Relaxed structures from a DFT study of Bi on Si's site next to interstitial F in Si (Fd-3m)

They can include metastable forms, forms that only their symmetry keeps from distorting, and reference structures, such as a clean host or a free molecule. Many lattices were held, and may come from another functional. Learned potentials proposed many of the starting structures, and made any amorphous part.

A supercell with the defect (1 Bi, 1 F and 63 Si atoms), relaxed in r2SCAN:
65
Lattice="10.8884 0 0 0 0 10.8885 0 -10.8885 0" pbc="T T T"
Si 6.234 -10.304 0.572
Si 3.307 -7.376 0.572
Si 0.668 -10.199 0.659
Si 8.856 -7.488 0.682
Si 0.663 -4.752 0.675
Si 6.123 -4.754 0.682
Si 3.412 -2.054 0.659
Si 8.859 -2.059 0.675
Si 10.21 -8.85 2.045
Si 2.014 -6.091 2.033
Si 7.507 -6.104 2.024
Si 4.761 -3.4 2.045
Si 10.179 -3.432 2.029
Si 1.978 -0.744 1.964
Si 7.521 -0.708 2.033
Bi 4.637 -8.973 2.167
Si 8.839 -10.209 3.403
Si 0.667 -7.463 3.395
Si 3.403 -4.772 3.403
Si 8.842 -4.769 3.406
Si 0.625 -2.097 3.381
Si 6.147 -2.055 3.395
Si 6.233 -7.378 3.498
Si 3.06 -10.55 3.746
F 2.067 -0.653 4.742
Si 1.976 -8.769 4.828
Si 7.519 -8.84 4.79
Si 4.771 -6.092 4.79
Si 10.201 -6.119 4.765
Si 2.041 -3.431 4.765
Si 7.492 -3.409 4.765
Si 4.841 -0.745 4.828
Si 10.181 -0.681 4.766
Si 6.146 -10.201 6.137
Si 3.41 -7.465 6.137
Si 8.857 -7.481 6.141
Si 0.679 -4.774 6.126
Si 6.13 -4.754 6.141
Si 8.837 -2.043 6.126
Si 0.624 -10.184 6.182
Si 3.426 -2.098 6.181
Si 4.76 -8.85 7.483
Si 10.178 -8.833 7.516
Si 2.04 -6.119 7.492
Si 7.49 -6.121 7.482
Si 4.778 -3.433 7.515
Si 10.212 -3.398 7.481
Si 2.04 -0.683 7.514
Si 7.491 -0.682 7.492
Si 0.663 -7.479 8.836
Si 6.123 -7.488 8.837
Si 8.849 -4.762 8.844
Si 6.132 -2.06 8.836
Si 3.402 -10.209 8.855
Si 8.841 -10.212 8.852
Si 3.398 -4.769 8.852
Si 0.679 -2.043 8.858
Si 2.015 -8.838 10.174
Si 7.507 -8.83 10.187
Si 4.78 -6.104 10.186
Si 10.211 -6.12 10.204
Si 2.041 -3.408 10.203
Si 7.491 -3.4 10.203
Si 4.773 -0.708 10.174
Si 10.202 -0.681 10.203

A supercell with the defect (1 Bi, 1 F and 63 Si atoms), relaxed in HSE06:
65
Lattice="10.8884 0 0 0 0 10.8885 0 -10.8885 0" pbc="T T T"
Si 6.232 -10.302 0.574
Si 3.309 -7.378 0.574
Si 0.667 -10.199 0.659
Si 8.856 -7.488 0.683
Si 0.663 -4.752 0.675
Si 6.122 -4.755 0.683
Si 3.412 -2.055 0.659
Si 8.859 -2.06 0.675
Si 10.21 -8.85 2.046
Si 2.015 -6.091 2.033
Si 7.507 -6.104 2.024
Si 4.761 -3.4 2.046
Si 10.181 -3.43 2.031
Si 1.979 -0.743 1.964
Si 7.52 -0.708 2.033
Bi 4.639 -8.971 2.164
Si 8.838 -10.209 3.404
Si 0.667 -7.464 3.395
Si 3.402 -4.773 3.404
Si 8.842 -4.769 3.407
Si 0.628 -2.094 3.383
Si 6.147 -2.055 3.395
Si 6.231 -7.38 3.495
Si 3.059 -10.551 3.745
F 2.066 -0.655 4.736
Si 1.979 -8.77 4.826
Si 7.518 -8.84 4.79
Si 4.771 -6.093 4.79
Si 10.201 -6.119 4.765
Si 2.041 -3.43 4.765
Si 7.492 -3.409 4.765
Si 4.841 -0.743 4.825
Si 10.181 -0.682 4.765
Si 6.145 -10.201 6.138
Si 3.41 -7.466 6.139
Si 8.857 -7.481 6.142
Si 0.679 -4.774 6.127
Si 6.129 -4.754 6.142
Si 8.837 -2.043 6.127
Si 0.627 -10.187 6.178
Si 3.424 -2.095 6.177
Si 4.76 -8.85 7.485
Si 10.18 -8.835 7.513
Si 2.04 -6.119 7.492
Si 7.49 -6.121 7.483
Si 4.776 -3.43 7.513
Si 10.212 -3.398 7.482
Si 2.04 -0.682 7.512
Si 7.491 -0.682 7.492
Si 0.662 -7.48 8.836
Si 6.123 -7.488 8.838
Si 8.848 -4.763 8.845
Si 6.131 -2.06 8.836
Si 3.401 -10.209 8.856
Si 8.842 -10.212 8.852
Si 3.398 -4.768 8.852
Si 0.679 -2.043 8.857
Si 2.015 -8.838 10.174
Si 7.508 -8.83 10.186
Si 4.78 -6.103 10.186
Si 10.21 -6.12 10.204
Si 2.041 -3.408 10.203
Si 7.491 -3.4 10.204
Si 4.773 -0.707 10.174
Si 10.202 -0.681 10.203

A supercell with the defect (1 Bi, 1 F and 63 Si atoms), relaxed in PBEsol:
65
Lattice="10.8884 0 0 0 0 10.8885 0 -10.8885 0" pbc="T T T"
Si 6.234 -10.3 0.572
Si 3.312 -7.377 0.571
Si 0.669 -10.197 0.66
Si 8.86 -7.486 0.68
Si 0.664 -4.75 0.674
Si 6.124 -4.75 0.68
Si 3.414 -2.053 0.66
Si 8.861 -2.058 0.674
Si 10.209 -8.85 2.046
Si 2.016 -6.091 2.031
Si 7.508 -6.102 2.019
Si 4.76 -3.401 2.046
Si 10.179 -3.431 2.03
Si 1.976 -0.746 1.965
Si 7.52 -0.707 2.031
Bi 4.626 -8.984 2.177
Si 8.836 -10.208 3.403
Si 0.669 -7.464 3.392
Si 3.403 -4.776 3.403
Si 8.84 -4.77 3.407
Si 0.625 -2.097 3.386
Si 6.147 -2.054 3.393
Si 6.233 -7.378 3.491
Si 3.054 -10.556 3.751
Si 1.975 -8.77 4.829
Si 7.518 -8.838 4.789
Si 4.773 -6.093 4.789
Si 10.203 -6.119 4.763
Si 2.043 -3.433 4.765
Si 7.491 -3.408 4.764
F 2.048 -0.674 4.761
Si 4.841 -0.746 4.829
Si 10.178 -0.68 4.765
Si 6.145 -10.199 6.137
Si 3.412 -7.465 6.137
Si 8.859 -7.48 6.139
Si 0.68 -4.775 6.126
Si 6.13 -4.752 6.14
Si 8.836 -2.042 6.126
Si 0.624 -10.188 6.181
Si 3.423 -2.098 6.181
Si 4.759 -8.851 7.485
Si 10.178 -8.833 7.515
Si 2.042 -6.12 7.491
Si 7.493 -6.119 7.478
Si 4.777 -3.433 7.515
Si 10.214 -3.397 7.48
Si 2.041 -0.682 7.514
Si 7.491 -0.68 7.491
Si 0.663 -7.478 8.834
Si 6.125 -7.486 8.833
Si 8.85 -4.761 8.843
Si 6.132 -2.059 8.834
Si 3.402 -10.209 8.858
Si 8.84 -10.212 8.854
Si 3.398 -4.77 8.854
Si 0.679 -2.043 8.858
Si 2.015 -8.836 10.174
Si 7.507 -8.825 10.186
Si 4.786 -6.103 10.185
Si 10.213 -6.118 10.202
Si 2.043 -3.407 10.203
Si 7.493 -3.397 10.201
Si 4.775 -0.707 10.174
Si 10.204 -0.679 10.203

A supercell with the defect (1 Bi, 1 F and 63 Si atoms), relaxed in RPBE:
65
Lattice="10.8884 0 0 0 0 10.8885 0 -10.8885 0" pbc="T T T"
Si 6.24 -10.305 0.567
Si 3.306 -7.371 0.566
Si 0.669 -10.198 0.659
Si 8.859 -7.487 0.681
Si 0.663 -4.751 0.674
Si 6.123 -4.751 0.681
Si 3.413 -2.053 0.659
Si 8.86 -2.059 0.674
Si 10.21 -8.851 2.046
Si 2.014 -6.09 2.032
Si 7.509 -6.101 2.02
Si 4.76 -3.401 2.046
Si 10.178 -3.433 2.029
Si 1.976 -0.746 1.964
Si 7.521 -0.709 2.033
Bi 4.635 -8.975 2.168
Si 8.836 -10.208 3.403
Si 0.668 -7.463 3.393
Si 3.403 -4.775 3.402
Si 8.841 -4.769 3.408
Si 0.623 -2.099 3.383
Si 6.147 -2.054 3.394
Si 6.239 -7.372 3.498
Si 3.066 -10.544 3.738
Si 1.975 -8.769 4.829
Si 7.519 -8.84 4.79
Si 4.771 -6.092 4.79
Si 10.202 -6.12 4.765
Si 2.042 -3.436 4.766
Si 7.491 -3.409 4.765
F 2.052 -0.671 4.755
Si 4.842 -0.747 4.829
Si 10.175 -0.681 4.766
Si 6.146 -10.199 6.137
Si 3.411 -7.465 6.137
Si 8.858 -7.48 6.141
Si 0.679 -4.776 6.127
Si 6.13 -4.753 6.141
Si 8.835 -2.043 6.127
Si 0.623 -10.186 6.183
Si 3.425 -2.099 6.183
Si 4.759 -8.852 7.484
Si 10.177 -8.832 7.516
Si 2.041 -6.12 7.492
Si 7.491 -6.12 7.48
Si 4.779 -3.434 7.516
Si 10.213 -3.398 7.482
Si 2.04 -0.683 7.518
Si 7.491 -0.681 7.492
Si 0.663 -7.478 8.835
Si 6.124 -7.486 8.834
Si 8.849 -4.762 8.843
Si 6.133 -2.059 8.835
Si 3.402 -10.209 8.858
Si 8.842 -10.213 8.853
Si 3.398 -4.769 8.853
Si 0.678 -2.044 8.86
Si 2.014 -8.837 10.173
Si 7.509 -8.826 10.184
Si 4.785 -6.102 10.184
Si 10.212 -6.119 10.202
Si 2.042 -3.408 10.204
Si 7.492 -3.399 10.203
Si 4.774 -0.708 10.173
Si 10.203 -0.681 10.204
